Relaxed surfaces of KGeAlO4 (P21)

Miller indices refer to the conventional cell with roughly a = 8.8 Å, b = 5.4 Å, c = 8.6 Å, beta = 91.0°. A slab's termination, or an adsorbate's site, needn't be the most stable one. Unless it was free, the lattice is the bulk crystal's, which may come from another functional.

A (001) slab (8 Al, 8 Ge, 8 K and 32 O atoms), relaxed in r2SCAN:
56
Lattice="5.4603 0 0 0 9.038 0 0 0 32.7337" pbc="T T F"
O 3.006 4.843 8.086
K 4.347 7.282 8.091
O 4.46 2.44 9.291
Ge 4.06 4.144 9.327
Al 1.819 5.442 9.336
O 1.859 7.174 9.317
O 0.118 5.008 9.421
O 5.12 8.84 10.081
O 2.395 0.813 10.325
Al 1.366 8.435 10.404
Ge 4.088 1.163 10.461
O 2.895 4.653 10.585
O 4.454 1.758 12.057
K 1.48 3.03 12.143
K 4.103 6.532 12.126
O 1.487 7.782 12.05
Ge 1.391 8.458 13.647
Al 4.178 1.21 13.709
O 2.465 0.77 13.944
O 2.813 4.606 13.912
O 0.07 5.144 13.902
O 5.197 8.835 14.071
O 4.62 2.504 14.756
Al 4.302 4.196 14.764
Ge 1.557 5.467 14.753
O 1.961 7.197 14.76
K 1.437 2.107 16.286
O 1.375 4.88 16.371
O 4.105 4.893 16.363
K 4.167 7.666 16.448
O 4.691 2.576 17.974
Ge 4.287 4.306 17.981
Al 1.571 5.577 17.97
O 1.89 7.269 17.977
O 2.466 0.938 18.663
O 2.801 4.629 18.831
O 0.082 5.167 18.822
O 5.196 9.003 18.79
Al 1.448 8.563 19.024
Ge 4.121 1.315 19.086
K 1.373 3.241 20.608
K 4.21 6.743 20.591
O 4.217 1.991 20.683
O 1.724 8.015 20.677
O 0.165 5.12 22.149
Al 4.097 1.338 22.33
Ge 1.357 8.61 22.273
O 5.125 8.96 22.409
O 2.39 0.933 22.653
O 2.848 4.765 23.313
O 4.589 2.599 23.416
Al 4.549 4.331 23.398
Ge 1.33 5.629 23.407
O 1.73 7.333 23.443
K 1.617 2.491 24.642
O 0.276 4.93 24.648

A (001) slab (8 Al, 8 Ge, 8 K and 32 O atoms), relaxed in r2SCAN:
56
Lattice="5.4603 0 0 0 9.038 0 0 0 32.8599" pbc="T T F"
K 1.647 2.063 8.062
O 0.23 4.47 8.151
O 4.622 2.117 9.253
Ge 4.542 3.899 9.377
O 2.829 4.199 9.4
Al 1.342 5.186 9.415
O 1.726 6.82 9.62
O 2.412 0.579 10.085
O 5.144 8.636 10.407
Ge 4.072 0.947 10.494
Al 1.394 8.227 10.529
O 0.112 4.571 10.654
O 4.169 1.75 12.036
K 4.176 6.484 11.995
O 1.767 7.868 12.225
K 1.339 3.024 12.409
Al 4.157 1.264 13.734
Ge 1.444 8.528 13.789
O 2.797 4.727 13.958
O 0.051 5.314 13.997
O 5.221 8.919 14.05
O 2.487 0.844 14.184
O 4.721 2.625 14.629
Al 4.304 4.289 14.782
Ge 1.545 5.555 14.852
O 1.892 7.291 14.983
K 1.449 2.13 16.414
O 1.362 4.893 16.44
O 4.092 4.88 16.42
K 4.179 7.643 16.446
O 4.622 2.482 17.877
Ge 4.276 4.218 18.008
Al 1.574 5.484 18.078
O 1.991 7.148 18.231
O 5.217 8.929 18.676
O 2.491 0.854 18.81
O 2.782 4.459 18.863
O 0.067 5.046 18.902
Ge 4.174 1.245 19.07
Al 1.427 8.509 19.126
K 4.069 6.749 20.451
O 4.497 1.905 20.635
O 1.439 8.023 20.824
K 1.446 3.289 20.865
O 2.842 5.202 22.206
Al 4.125 1.546 22.331
Ge 1.342 8.826 22.366
O 2.414 1.137 22.453
O 5.143 0.156 22.775
O 4.456 2.953 23.239
Al 4.072 4.587 23.445
O 0.099 5.574 23.46
Ge 1.812 5.874 23.483
O 1.892 7.656 23.607
O 2.96 5.303 24.709
K 4.377 7.71 24.798
